Relaxed surfaces of Mo3I8Hg2 (P-1)

Miller indices refer to the conventional cell with roughly a = 12.8 Å, b = 11.8 Å, c = 10.3 Å, alpha = 55.7°, beta = 105.0°, gamma = 132.4°. A slab's termination, or an adsorbate's site, needn't be the most stable one. Unless it was free, the lattice is the bulk crystal's, which may come from another functional.

A (1-10) slab (8 Hg, 32 I and 12 Mo atoms), relaxed in r2SCAN+rVV10:
52
Lattice="9.9546 0 0 3.4265 9.6633 0 0 0 32.9961" pbc="T T F"
I 12.01 6.975 7.532
Hg 13.034 9.413 8.002
I 6.583 3.816 8.248
I 2.997 2.323 8.453
Hg 9.032 2.277 8.514
I 5.912 8.181 8.694
I 6.034 0.089 9.652
I 10.191 4.426 10.198
Mo 4.999 2.613 10.353
Mo 3.41 0.488 10.532
I 4.038 5.178 10.92
Mo 2.472 2.877 11.141
I 0.742 0.683 11.389
I 7.122 3.034 12.111
Mo 5.4 0.824 12.279
I 7.269 8.178 12.462
Mo 4.439 3.221 12.882
Mo 2.888 1.081 13.074
I 11.068 8.914 13.209
I 1.809 3.565 13.744
I 5.248 5.337 14.648
I 4.895 1.41 14.96
Hg 8.674 1.238 15.077
I 4.769 9.46 15.179
I 9.44 6.164 15.392
Hg 8.416 3.71 15.942
Hg 3.472 5.515 17.054
I 2.448 3.061 17.604
I 10.546 9.428 17.817
Hg 3.214 7.987 17.92
I 6.992 7.814 18.037
I 6.64 3.887 18.349
I 10.078 5.66 19.252
I 0.82 0.311 19.787
Mo 8.999 8.144 19.922
Mo 7.448 6.004 20.114
I 4.619 1.047 20.535
Mo 6.488 8.401 20.717
I 4.766 6.191 20.885
I 11.146 8.542 21.607
Mo 9.416 6.348 21.855
I 7.85 4.046 22.076
Mo 8.478 8.736 22.464
Mo 6.889 6.612 22.644
I 11.651 4.799 22.798
I 5.854 9.136 23.344
I 5.976 1.044 24.302
Hg 2.855 6.948 24.482
I 8.89 6.902 24.543
I 5.305 5.408 24.748
Hg 12.235 9.476 24.994
I 9.832 2.25 25.464

A (011) slab (8 Hg, 32 I and 12 Mo atoms), relaxed in r2SCAN+rVV10 with the first 26 atoms held:
52
Lattice="10.3837 0 0 3.881 10.997 0 0 0 30.3365" pbc="T T F"
I 5.452 7.68 11.579
I 6.052 3.797 11.666
Mo 8.126 1.968 11.93
Mo 5.625 1.084 12.163
I 10.313 0.28 12.291
Mo 11.552 10.408 12.464
I 8.962 9.407 12.784
I 9.68 4.091 13.106
Hg 3.944 6.621 13.577
I 3.265 1.732 13.703
I 7.17 1.289 14.483
I 12.367 8.623 14.562
Hg 3.875 4.394 14.962
Hg 10.672 2.615 15.374
I 6.061 9.382 15.775
I 7.377 5.719 15.854
I 11.282 5.276 16.634
Hg 0.219 0.388 16.759
I 4.867 2.917 17.23
I 9.466 8.598 17.552
Mo 6.876 7.597 17.872
I 4.234 6.728 18.046
Mo 8.922 5.924 18.174
Mo 6.42 5.04 18.407
I 8.495 3.211 18.671
I 12.976 10.325 18.758
I 5.779 3.49 7.603
I 10.931 10.896 7.778
Hg 5.266 8.011 8.344
I 4.442 10.733 8.355
Hg 4.199 5.653 8.773
I 8.406 8.159 8.997
I 9.132 2.827 9.48
Mo 6.562 1.79 9.782
I 3.924 0.925 9.971
Mo 8.604 0.139 10.079
Mo 9.976 10.229 10.311
I 2.285 4.577 10.393
I 12.07 8.424 10.562
I 6.358 9.581 19.775
I 1.878 2.432 19.944
Mo 8.452 7.776 20.026
Mo 5.943 6.869 20.257
I 10.623 6.083 20.365
Mo 7.985 5.218 20.554
I 5.415 4.181 20.856
I 10.022 9.846 21.339
Hg 10.348 1.355 21.563
I 3.602 7.273 21.982
Hg 13.161 9.994 21.993
I 7.497 7.109 22.558
I 8.768 3.519 22.734

A (100) slab (8 Hg, 32 I and 12 Mo atoms), relaxed in r2SCAN+rVV10 with the first 26 atoms held:
52
Lattice="10.2528 0 0 -3.6183 9.7329 0 0 0 31.8393" pbc="T T F"
Mo 1.859 0.432 11.574
I 3.296 4.962 11.652
I 6.22 8.449 11.942
I 0.197 2.577 12.243
Mo 4.422 0.378 12.259
Mo 2.918 2.488 12.876
I 2.511 8.229 13.637
I 5.608 2.467 13.686
Hg 6.664 6.523 14.158
I 2.506 0.122 14.272
I -0.951 5.895 14.348
I 2.228 3.89 15.299
Hg 4.419 5.762 15.283
I 7.753 0.808 16.541
Hg 1.943 8.668 16.557
I -2.94 8.535 17.491
I 7.475 4.575 17.567
Hg -0.302 7.907 17.681
I 4.372 2.23 18.154
I 3.851 6.201 18.202
Mo 7.062 2.209 18.963
I -0.47 2.12 19.596
Mo 5.559 4.319 19.58
I 0.143 5.981 19.898
I 3.066 9.468 20.188
Mo 8.121 4.265 20.265
I 0.762 8.955 7.231
Hg -1.207 7.025 7.843
I 4.167 3.008 8.32
I 4.032 7.043 8.252
Hg 6.607 6.446 8.611
I 0.572 4.505 8.776
I 1.043 0.653 8.907
Mo 3.736 0.635 9.708
I 6.451 0.545 10.343
Mo 2.232 2.751 10.32
I 7.089 4.391 10.715
Mo 4.797 2.695 11.018
I -0.245 7.888 10.973
Mo 5.183 2.002 20.821
I 6.607 6.542 20.867
I 2.892 0.306 21.124
Mo 7.749 1.946 21.52
I 3.53 4.152 21.497
Mo 6.245 4.062 22.131
I -1.315 4.044 22.932
I 9.409 0.192 23.063
Hg -0.244 7.984 23.228
I 5.814 1.689 23.519
I 2.33 7.387 23.587
Hg -2.684 7.405 23.996
I 5.6 5.475 24.609

A (001) slab (8 Hg, 32 I and 12 Mo atoms), relaxed in r2SCAN+rVV10 with the first 20 atoms held:
52
Lattice="9.9546 0 0 -3.7481 11.1668 0 0 0 29.8871" pbc="T T F"
I 2.805 5.133 11.668
Mo -1.8 6.29 11.945
Mo 0.754 6.971 12.143
I 0.776 1.887 12.377
I 5.194 0.753 12.636
I -1.177 8.88 12.762
Hg 4.902 8.944 13.012
I 5.914 6.35 13.757
I -0.317 5.249 14.072
I 2.309 8.119 14.293
I -3.274 10.557 15.594
I 3.1 2.26 15.815
I 6.824 1.16 16.13
Hg 4.088 9.732 16.875
I 0.213 9.796 17.125
I 7.544 6.756 17.251
I 2.008 5.622 17.51
Mo 2.029 0.538 17.744
Mo 4.584 1.219 17.942
I -0.022 2.376 18.219
I 7.045 4.367 7.259
I -0.32 7.21 7.517
I 3.37 6.071 7.804
Hg 4.566 3.55 8.628
I 0.542 3.562 8.83
I 7.843 0.532 8.921
I -1.409 10.586 9.2
Mo -1.392 5.481 9.436
Mo 1.16 6.157 9.641
I 6.512 7.32 9.917
Hg 4.227 1.468 10.191
Mo -0.726 7.953 10.176
I 1.948 8.728 10.34
I 7.372 3.719 11.245
Mo 0.09 4.501 11.413
Hg 5.052 10.985 11.365
Mo 2.694 3.009 18.474
Hg 3.938 7.691 18.522
I 5.366 3.79 18.642
I -2.913 9.948 19.547
Hg -1.444 6.042 19.696
Mo -0.239 10.723 19.711
I 6.226 0.19 19.97
Mo 1.624 1.353 20.246
Mo 4.175 2.028 20.452
I 0.444 8.09 20.687
I 4.895 6.977 20.966
I 2.241 3.947 21.057
Hg 8.172 3.959 21.26
I 9.368 1.439 22.083
I 3.103 0.299 22.37
I 5.693 3.142 22.628

A (1-11) slab (8 Hg, 32 I and 12 Mo atoms), relaxed in r2SCAN+rVV10:
52
Lattice="9.9546 0 0 2.7799 18.1229 0 0 0 27.6566" pbc="T T F"
I 6.726 1.311 7.614
I 0.331 0.174 8.589
Hg 4.266 0.122 8.671
I 3.152 2.825 8.76
I 9.352 3.948 8.978
Hg 6.439 15.786 9.406
I 7.106 13.227 9.797
Mo 8.34 1.56 10.01
Mo 0.936 2.151 10.469
I 3.573 15.332 10.909
I 10.019 17.246 10.897
I 6.282 3.001 11.233
Mo 12.679 18.003 11.349
Mo 8.991 3.507 11.717
I 2.638 0.447 11.919
I 8.415 6.324 11.921
I 4.166 7.291 12.04
I 3.526 11.444 12.109
I 1.709 4.179 12.192
Mo 7.959 1.22 12.616
Hg 11.002 10.221 12.985
Mo 0.54 1.811 13.094
I 6.985 10.14 13.204
I 9.766 12.9 13.345
Hg 10.431 7.732 13.637
I 6.036 13.995 13.611
Hg 5.087 5.649 14.019
I 12.262 17.509 14.045
I 5.752 0.482 14.311
I 8.533 3.242 14.452
Mo 5.023 11.571 14.563
Hg 4.516 3.16 14.672
Mo 7.559 12.162 15.041
I 2.038 1.938 15.548
I 3.854 9.203 15.465
I 1.397 6.091 15.617
I 7.102 7.058 15.735
I 2.925 12.935 15.737
Mo 6.527 9.875 15.94
Mo 5.619 13.502 16.307
I 9.236 10.381 16.424
I 4.77 16.173 16.748
I 8.278 14.258 16.76
Mo 4.627 11.23 17.188
Mo 7.178 11.822 17.647
I 8.412 0.155 17.859
Hg 11.859 15.719 18.251
I 6.166 9.433 18.678
I 2.411 10.557 18.897
Hg 11.252 13.26 18.986
I 5.232 13.208 19.068
I 8.791 12.071 20.042

A (-211) slab (8 Hg, 32 I and 12 Mo atoms), relaxed in r2SCAN+rVV10 with the first 26 atoms held:
52
Lattice="10.3837 0 0 3.2643 16.1795 0 0 0 26.897" pbc="T T F"
I 0.687 0.741 11.068
Hg 10.781 5.21 11.128
Mo 5.651 14.715 11.142
I 7.196 12.389 11.261
I 3.291 13.152 11.733
Mo 3.329 0.882 11.943
Mo 8.152 14.915 12.034
I 1.905 7.168 12.261
Hg 10.698 11.449 12.552
I 4.893 9.583 12.785
I 5.919 1.164 12.955
I 8.521 8.132 13.025
I 8.821 4.152 13.092
I 2.514 2.912 13.805
I 5.415 5.899 13.942
I 6.078 15.111 13.872
I 9.706 13.66 14.112
Hg 3.901 11.794 14.345
I 12.694 16.075 14.636
Mo 6.446 8.328 14.863
Mo 8.005 6.181 14.954
I 11.308 10.091 15.164
I 7.403 10.854 15.636
Hg 0.554 1.853 15.769
I 10.647 6.323 15.829
Mo 8.948 8.528 15.754
I 1.28 1.716 7.253
I 4.954 0.223 7.523
I 8.611 12.464 7.702
I 5.118 14.186 8.452
I 9.765 7.934 8.799
Hg 10.618 3.533 9.125
Mo 2.874 0.44 9.362
I 7.606 2.3 9.514
Mo 7.712 14.463 9.461
I 3.813 2.97 10.139
Mo 5.372 0.655 10.252
I 10.357 14.657 10.345
Hg 10.498 9.803 10.536
Hg 4.101 13.44 16.361
Mo 5.963 6.408 16.645
I 4.242 8.586 16.552
I 7.521 4.094 16.758
I 3.729 4.764 17.383
Mo 6.887 8.78 17.436
Mo 8.461 6.624 17.535
Hg 0.717 3.531 17.772
I 4.834 15.309 18.098
I 9.481 9.057 18.445
I 5.988 10.779 19.195
I 6.381 6.84 19.374
I 10.055 5.347 19.644

A (010) slab (8 Hg, 32 I and 12 Mo atoms), relaxed in r2SCAN+rVV10 with the first 26 atoms held:
52
Lattice="10.2528 0 0 3.3078 12.3401 0 0 0 30.6607" pbc="T T F"
Mo 5.54 7.951 11.934
Mo 8.102 7.402 12.347
I 3.832 10.229 12.433
I 5.813 3.254 12.571
I 3.505 6.4 13.068
Hg 8.869 0.756 13.193
Mo 6.226 5.866 13.421
I 10.376 8.813 13.39
Hg 9.932 11.749 13.367
I 7.294 12.307 13.712
I 8.916 5.246 13.941
I 6.604 8.421 14.464
I 0.807 2.007 14.586
I 5.536 4.978 16.075
I 3.047 10.904 16.196
I 7.68 1.739 16.72
I 2.357 7.018 16.949
Mo 10.37 1.119 17.24
Hg 9.972 7.576 17.294
I 9.527 10.512 17.271
Hg 7.727 6.229 17.468
I 2.838 0.585 17.592
I 10.783 3.731 18.09
I 5.819 9.095 18.227
Mo 11.802 11.923 18.314
Mo 4.111 11.374 18.727
I 7.657 7.912 7.348
I 6.684 4.477 8.896
I 4.36 7.653 9.428
I 6.22 0.451 9.589
I 2.921 4.099 9.898
Mo 7.05 7.034 9.927
Hg 3.736 1.371 10.027
I 9.769 6.481 10.303
I 7.468 9.625 10.807
I 9.462 2.641 10.921
Hg 1.711 0.015 11.011
Mo 5.178 5.494 11.009
Mo 7.737 4.933 11.426
Mo 8.859 2.052 19.235
Hg 4.632 6.97 19.649
Mo 1.165 1.491 19.652
I 7.134 4.343 19.74
I 12.435 9.7 19.854
I 6.827 0.504 20.358
Hg 2.607 5.614 20.633
Mo 12.853 12.291 20.734
I 3.422 2.886 20.763
I 10.376 6.534 21.072
I 5.291 11.671 21.233
I 9.912 2.508 21.764
I 12.246 11.413 23.313

A (-111) slab (8 Hg, 32 I and 12 Mo atoms), relaxed in r2SCAN+rVV10 with the first 36 atoms held:
52
Lattice="9.9546 0 0 -0.3216 10.3787 0 0 0 34.4855" pbc="T T F"
I 2.571 6.849 11.833
Hg 8.65 7.088 11.933
Mo 4.905 2.719 12.135
I 0.474 10.122 12.19
Mo 2.351 2.152 12.561
Mo 4.502 5.209 12.989
Mo 1.948 4.642 13.415
I 6.057 7.618 13.36
Hg 8.158 0.273 13.618
I 4.282 0.512 13.717
I 6.553 3.727 14.175
Mo 3.835 3.141 14.524
I 9.662 6.128 14.455
I 1.161 2.543 15.055
I 3.432 5.72 15.524
Hg 7.983 0.336 16.235
I 1.337 9.167 16.225
I 4.524 2.347 17.198
I 5.756 8.695 17.288
Hg 2.618 0.327 18.251
I 8.942 1.874 18.261
I 6.848 5.321 18.961
I 9.119 8.499 19.43
I 0.618 4.914 20.031
Mo 6.444 7.9 19.961
I 3.726 7.314 20.31
I 6.319 0.151 20.768
Hg 2.443 0.39 20.868
I 4.222 3.424 21.125
Mo 8.332 6.399 21.07
Mo 5.777 5.832 21.496
Mo 7.929 8.89 21.924
I 9.805 0.92 22.295
Mo 5.374 8.323 22.35
Hg 1.63 3.953 22.553
I 7.709 4.192 22.652
I 0.541 9.126 7.522
I 2.274 5.101 8.46
Hg 9.593 7.82 9.61
I 3.406 1.647 10.028
I 5.693 4.837 10.482
Mo 3 4.225 11.019
I 7.107 1.163 11.089
I 0.285 3.626 11.408
I 0.04 7.416 23.077
I 3.173 9.879 23.396
Mo 7.28 6.816 23.466
I 4.587 6.205 24.003
I 6.874 9.395 24.457
Hg 0.686 3.221 24.875
I 8.005 5.94 26.025
I 9.739 1.915 26.964

A (2-10) slab (8 Hg, 32 I and 12 Mo atoms), relaxed in r2SCAN+rVV10 with the first 20 atoms held:
52
Lattice="10.2528 0 0 -0.2914 14.6025 0 0 0 28.2603" pbc="T T F"
Mo 2.918 8.788 11.687
Hg -0.01 1.422 11.972
Mo 1.859 6.372 11.982
I 5.608 9.284 12.326
Mo 4.422 6.764 12.546
I 2.228 11.406 12.673
I 3.358 4.218 12.922
I 9.838 5.277 13.353
I 4.143 0.432 13.456
I 7.475 13.374 13.994
I 2.506 7.841 14.266
I 6.129 6.18 14.805
I 0.434 1.336 14.907
I 6.914 2.395 15.338
I 7.753 9.809 15.587
Mo 5.559 14.451 15.714
I 4.372 11.931 15.934
Mo 8.412 0.241 16.278
Hg 0.029 5.191 16.289
Mo 7.062 12.427 16.573
I 0.619 7.824 7.308
I 4.186 6.344 7.825
I 7.007 8.978 8.807
I 3.274 9.943 9.175
I 4.408 2.695 9.314
Mo 2.229 7.384 9.536
I 1.045 4.863 9.771
Mo 4.808 7.797 10.116
I 9.463 12.683 10.064
Mo 3.741 5.366 10.394
Hg 6.843 12.746 10.501
Hg 2.324 1.616 10.81
I 6.454 5.695 10.949
I 0.196 8.455 11.135
I 7.632 1.753 11.374
Hg 4.48 12.736 11.614
Hg 5.501 8.479 16.646
I 2.64 4.86 16.887
I 9.785 12.76 17.125
I 3.818 0.918 17.311
Hg 7.948 4.996 17.45
Hg 3.137 8.469 17.759
Mo 6.531 1.246 17.866
Mo 5.173 13.418 18.145
I 0.518 8.533 18.196
I 9.227 1.75 18.489
Mo 7.752 13.831 18.725
I 5.864 3.918 18.946
I 6.706 11.272 19.085
I 2.973 12.237 19.453
I 6.086 0.269 20.435
I 9.362 13.391 20.952

A (-322) slab (12 Hg, 48 I and 18 Mo atoms), relaxed in r2SCAN+rVV10 with the first 42 atoms held:
78
Lattice="10.3837 0 0 2.956 25.0838 0 0 0 29.1811" pbc="T T F"
I 7.904 23.613 11.641
I 10.763 7.533 11.657
I 4.276 25.081 11.724
Hg 7.125 1.869 11.906
I 4.799 21.233 12.046
Mo 4.58 5.364 12.16
Mo 3.021 7.479 12.541
Hg 10.473 11.88 12.694
Hg 10.321 16.885 12.943
Mo 7.389 21.287 13.096
Mo 5.83 23.401 13.477
I 5.611 7.532 13.591
Hg 0.328 1.813 13.731
I 6.134 3.685 13.913
I 2.506 5.152 13.996
I 10.031 21.233 13.98
I 1.597 13.542 14.228
I 10.691 25.055 14.157
I 8.512 10.417 14.378
I 6.887 18.856 14.396
Mo 8.332 23.401 14.391
I 3.831 0.612 14.785
I 2.206 9.051 14.803
Mo 5.342 21.151 14.79
I 9.121 5.926 14.953
I 2.983 19.497 15.024
I 8.212 14.316 15.185
I 3.643 23.319 15.201
I 4.584 15.784 15.268
Hg 10.39 17.655 15.45
I 5.107 11.936 15.59
Mo 7.844 21.151 15.704
Mo 6.285 23.265 16.085
Hg 0.397 2.583 16.238
Hg 10.629 7.588 16.487
Mo 7.697 11.99 16.64
Mo 6.138 14.104 17.021
I 8.876 23.319 17.135
Hg 3.593 17.599 17.275
I 10.339 11.936 17.524
I 9.398 19.471 17.457
I 5.77 20.939 17.54
I 9.131 2.11 7.129
I 5.113 3.865 7.465
I 4.648 7.785 8.079
I 11.342 9.304 8.152
I 1.563 5.409 8.505
Hg 7.755 2.011 9.369
Mo 4.154 5.477 9.561
Mo 2.567 7.601 9.921
Hg 10.296 10.698 10.361
I 6.806 5.516 10.478
I 7.283 9.415 10.483
I 10.032 15.521 10.703
Mo 5.061 7.633 10.841
I 3.631 3.063 10.896
I 8.295 19.724 10.937
Mo 2.092 5.361 11.245
I 3.492 9.909 11.23
I 10.124 3.707 11.507
I 10.978 15.762 17.674
Mo 8.626 14.107 17.936
I 7.226 9.559 17.951
I 5.379 24.828 18.244
Mo 5.657 11.835 18.34
I 7.087 16.405 18.285
I 0.686 3.947 18.478
I 3.435 10.053 18.698
I 3.912 13.952 18.703
Hg 10.805 8.771 18.82
Mo 8.151 11.867 19.26
Mo 6.564 13.992 19.62
Hg 2.963 17.457 19.812
I 9.155 14.06 20.676
I 9.759 10.165 21.029
I 6.07 11.683 21.102
I 5.605 15.603 21.716
I 11.97 17.358 22.052

A (-322) slab (20 Hg, 80 I and 30 Mo atoms), relaxed in r2SCAN+rVV10 with the first 42 atoms held:
130
Lattice="10.3837 0 0 2.956 25.0838 0 0 0 36.2694" pbc="T T F"
I 8.212 14.316 15.185
I 3.643 23.319 15.201
I 4.584 15.784 15.268
Hg 10.39 17.655 15.45
I 5.107 11.936 15.59
Mo 7.844 21.151 15.704
Mo 6.285 23.265 16.085
Hg 0.397 2.583 16.238
Hg 10.629 7.588 16.487
Mo 7.697 11.99 16.64
Mo 6.138 14.104 17.021
I 8.876 23.319 17.135
Hg 3.593 17.599 17.275
I 10.339 11.936 17.524
I 9.398 19.471 17.457
I 5.77 20.939 17.54
I 10.999 15.758 17.701
I 1.905 4.245 17.772
I 8.821 1.12 17.922
I 7.196 9.559 17.94
Mo 8.64 14.104 17.935
Mo 5.651 11.854 18.334
I 7.095 16.399 18.329
I 5.47 24.837 18.347
I 12.386 21.712 18.497
I 3.291 10.2 18.568
I 8.521 5.019 18.729
I 3.952 14.022 18.745
I 4.893 6.486 18.812
Hg 10.698 8.358 18.994
I 5.415 2.639 19.134
Mo 8.152 11.854 19.249
Mo 6.594 13.968 19.63
Hg 3.662 18.37 19.782
Hg 3.51 23.374 20.031
Mo 8.005 2.692 20.184
Mo 6.446 4.807 20.565
I 9.184 14.022 20.679
Hg 3.901 8.302 20.819
I 9.706 10.174 21.001
I 10.647 2.639 21.069
I 6.078 11.642 21.084
I 9.259 2.243 7.31
I 5.224 3.811 7.669
I 4.634 7.772 8.137
I 11.267 9.206 8.158
I 1.621 5.35 8.597
Hg 7.511 2.287 9.318
Mo 4.182 5.508 9.701
Mo 2.539 7.604 9.97
Hg 10.186 10.646 10.321
I 7.194 9.571 10.498
I 6.831 5.648 10.647
Mo 5.026 7.724 10.908
I 8.316 19.65 10.979
I 3.659 3.125 11.092
I 9.258 15.047 11.062
I 3.4 9.973 11.216
Mo 2.098 5.399 11.353
I 10.138 3.726 11.558
I 7.911 23.572 11.613
I 10.711 7.523 11.7
I 4.216 25.019 11.726
Hg 7.008 1.91 11.879
I 4.822 21.193 12.049
Mo 4.585 5.485 12.304
Hg 10.451 12.1 12.479
Mo 2.976 7.571 12.592
Hg 10.082 16.555 13.102
Mo 7.406 21.247 13.103
Mo 5.827 23.377 13.47
Hg 0.358 1.772 13.745
I 5.561 7.722 13.656
I 7.696 0.012 14.029
I 6.113 3.771 14.049
I 10.053 21.253 14.005
I 2.495 5.276 14.11
I 11.975 13.596 14.125
I 8.521 10.484 14.362
Mo 8.323 23.396 14.379
I 6.879 18.846 14.452
I 3.82 0.605 14.762
I 2.118 9.161 14.823
Mo 5.343 21.141 14.794
I 9.08 5.944 14.993
I 2.958 19.457 14.969
I 0.949 6.501 21.301
I 5.211 20.013 21.277
I 12.173 16.797 21.447
I 7.514 0.269 21.508
Mo 8.948 4.816 21.476
I 7.412 7.112 21.818
Mo 5.968 2.561 21.89
I 5.77 15.474 21.907
I 2.316 12.361 22.144
I 3.638 0.862 22.24
I 11.796 20.682 22.16
I 8.178 22.187 22.22
I 4.237 4.705 22.265
Hg 3.549 24.186 22.524
I 8.73 18.236 22.614
Mo 8.464 2.581 22.799
Mo 6.885 4.71 23.167
Hg 4.209 9.403 23.167
Mo 11.315 18.387 23.677
Hg 3.84 13.857 23.79
Mo 9.705 20.472 23.965
I 9.469 4.765 24.22
Hg 7.283 24.047 24.391
I 10.074 0.938 24.544
I 3.579 18.434 24.57
I 6.379 2.385 24.656
I 4.153 22.231 24.711
Mo 12.193 20.559 24.917
I 10.891 15.984 25.053
I 5.033 10.911 25.207
I 10.631 22.833 25.177
I 5.975 6.308 25.291
Mo 9.265 18.234 25.361
I 7.46 20.31 25.622
I 7.097 16.387 25.772
Hg 4.105 15.311 25.948
Mo 11.752 18.354 26.299
Mo 10.109 20.449 26.569
Hg 6.779 23.671 26.951
I 12.67 20.607 27.673
I 3.024 16.752 28.112
I 9.656 18.186 28.133
I 9.067 22.147 28.6
I 5.032 23.715 28.959

A (-311) slab (12 Hg, 48 I and 18 Mo atoms), relaxed in r2SCAN+rVV10 with the first 44 atoms held:
78
Lattice="10.3837 0 0 -3.5467 24.6834 0 0 0 29.3733" pbc="T T F"
Mo 2.078 7.981 11.75
Hg 7.056 3.335 11.921
Hg 3.593 21.619 11.921
Mo 3.021 10.446 12.008
I 3.623 5.74 12.383
I -1.871 13.89 12.4
Mo 4.58 8.374 12.575
I -0.281 6.588 12.673
I 5.107 15.782 12.84
I 5.611 10.947 12.932
I 0.616 20.141 13.098
Mo 6.138 18.355 13.197
I 2.206 12.839 13.372
I 7.095 20.99 13.389
Mo 7.697 16.283 13.764
Hg 7.125 5.11 13.851
Hg 3.662 23.395 13.851
Mo -1.744 18.749 14.022
I 2.506 8.974 14.323
I 8.716 0.872 14.52
I 1.32 3.343 14.493
I -0.045 16.615 14.585
I 3.952 19.024 14.788
I 6.134 7.613 14.88
I -1.262 10.084 14.853
I 4.948 1.982 15.05
Mo 5.651 16.89 15.352
Hg 0.328 5.846 15.522
Hg 0.245 12.245 15.522
Mo 6.594 19.356 15.61
I 7.196 14.649 15.984
I 1.701 22.8 16.002
Mo -2.231 17.284 16.177
I 3.291 15.498 16.275
I 1.842 0.009 16.441
I -1.2 19.857 16.534
I 7.735 4.368 16.7
Mo 2.874 2.582 16.798
I 3.831 5.216 16.991
I 5.778 21.749 16.973
Mo 4.433 0.509 17.365
Hg 0.397 7.621 17.453
Hg 0.314 14.02 17.453
Mo 5.376 2.975 17.623
I 0.949 10.194 7.266
I 4.634 8.817 7.845
Hg -0.112 12.369 8.729
I 5.088 5.012 8.938
I 1.553 6.853 9.248
I 7.276 11.301 9.305
Mo 2.555 9.436 9.595
I 3.492 12.077 9.783
Mo 4.143 7.362 10.171
Hg 0.211 14.418 10.337
Mo 5.057 9.852 10.407
I 6.816 1.143 10.465
I 4.608 19.229 10.815
I 1.662 16.585 10.865
I 6.789 7.766 10.986
I 0.36 10.094 11.218
I -2.161 17.756 11.451
I 6.068 17.883 17.923
I 7.093 0.862 18.155
I 0.665 3.19 18.387
I 2.245 19.054 18.509
I -0.701 16.41 18.558
I 0.638 9.813 18.908
Mo 2.397 1.103 18.966
Hg 3.696 21.221 19.036
Mo 3.31 3.594 19.202
I 0.415 23.562 19.59
Mo 4.899 1.52 19.779
I 5.901 4.103 20.125
I -3.369 24.338 20.068
I 2.366 5.944 20.435
Hg 4.019 23.27 20.644
I 2.82 2.138 21.529
I 6.505 0.762 22.107

A (-311) slab (20 Hg, 80 I and 30 Mo atoms), relaxed in r2SCAN+rVV10 with the first 44 atoms held:
130
Lattice="10.3837 0 0 -3.5467 24.6834 0 0 0 36.5766" pbc="T T F"
Mo 5.651 16.89 15.352
Hg 0.328 5.846 15.522
Hg 0.245 12.245 15.522
Mo 6.594 19.356 15.61
I 7.196 14.649 15.984
I 1.701 22.8 16.002
Mo -2.231 17.284 16.177
I 3.291 15.498 16.275
I 1.842 0.009 16.441
I -1.2 19.857 16.534
I 7.735 4.368 16.7
Mo 2.874 2.582 16.798
I 3.831 5.216 16.991
I 5.778 21.749 16.973
Mo 4.433 0.509 17.365
Hg 0.397 7.621 17.453
Hg 0.314 14.02 17.453
Mo 5.376 2.975 17.623
I 6.078 17.884 17.925
I 1.905 9.782 18.122
I 4.893 12.252 18.095
I 7.075 0.842 18.187
I 0.687 3.25 18.39
I -0.677 16.523 18.482
I 2.31 18.994 18.455
I 8.521 10.892 18.652
Mo 2.386 1.117 18.953
Hg 3.901 14.756 19.124
Hg 3.818 21.155 19.124
Mo 3.329 3.583 19.211
I 8.821 7.026 19.603
I 0.385 23.559 19.586
Mo 4.888 1.51 19.778
I 6.864 24.408 19.877
I 5.415 8.919 20.043
I 5.919 4.083 20.135
I 0.924 13.277 20.302
Mo 6.446 11.492 20.4
I 2.514 5.976 20.575
I 7.403 14.126 20.592
Mo 8.005 9.419 20.967
Hg 3.97 16.531 21.054
Hg 3.887 22.93 21.054
Mo -1.435 11.885 21.225
I 0.851 10.085 7.28
I 4.573 8.727 7.804
Hg -0.19 12.257 8.765
I 5.058 4.94 8.938
I 7.202 11.287 9.197
I 1.547 6.746 9.268
Mo 2.512 9.344 9.577
I 3.419 11.999 9.714
Mo 4.137 7.296 10.159
Mo 5.02 9.804 10.343
Hg 0.182 14.319 10.343
I 6.792 7.747 10.923
I 1.613 16.51 10.859
I 4.551 19.16 10.862
I 6.146 0.836 11.014
I 0.331 9.987 11.229
I -2.19 17.741 11.443
Mo 2.092 7.904 11.755
Mo 2.997 10.39 11.968
Hg 6.897 3.077 12.245
Hg 3.432 21.308 12.28
I 3.665 5.719 12.437
Mo 4.596 8.36 12.536
I -1.909 13.852 12.451
I -0.292 6.453 12.646
I 5.598 10.948 12.831
I 5.093 15.789 12.844
I 0.468 20.218 12.922
Mo 6.123 18.359 13.195
I 2.179 12.792 13.329
I 7.069 20.996 13.392
Hg 3.668 23.486 13.699
Hg 7.121 5.146 13.815
Mo 7.688 16.282 13.763
Mo -1.753 18.759 14.009
I 2.535 8.94 14.312
I 8.742 0.872 14.493
I 1.32 3.333 14.514
I -0.048 16.637 14.566
I 6.212 7.611 14.823
I 3.933 19.015 14.814
I -1.24 10.059 14.871
I 4.939 1.97 15.046
I 2.823 2.122 21.531
I 5.455 18.717 21.706
I 0.282 9.761 21.762
I -1.997 21.164 21.754
I 4.263 12.139 22.01
I 6.442 0.759 22.063
I 9.404 3.22 22.083
I 1.68 19.835 22.265
Mo 5.968 10.017 22.568
Mo 6.911 12.493 22.814
Hg -2.906 23.629 22.762
Hg 0.547 5.29 22.878
I 7.53 7.78 23.185
I 2.036 15.984 23.248
Mo 8.476 10.416 23.382
I 3.747 8.558 23.654
I -0.878 12.986 23.733
I -1.382 17.827 23.746
I 4.507 22.322 23.93
Mo -0.381 20.416 24.04
I 6.124 14.924 24.126
I 0.551 23.056 24.139
Hg 0.865 1.015 24.331
Hg 0.783 7.468 24.296
Mo 1.219 18.386 24.609
Mo 2.123 20.872 24.821
I 6.405 11.034 25.133
I 3.884 18.788 25.347
I 1.616 3.256 25.563
I -0.336 9.615 25.715
I 2.602 12.266 25.717
I -2.577 21.029 25.654
Hg 4.033 14.457 26.234
Mo -0.804 18.971 26.234
Mo 0.078 21.479 26.418
I 0.797 16.776 26.862
Mo 1.703 19.431 27
I 2.668 22.03 27.308
I 7.397 17.488 27.38
I -0.843 23.836 27.639
Hg 4.405 16.519 27.812
I -0.358 20.048 28.773
I 3.365 18.69 29.297
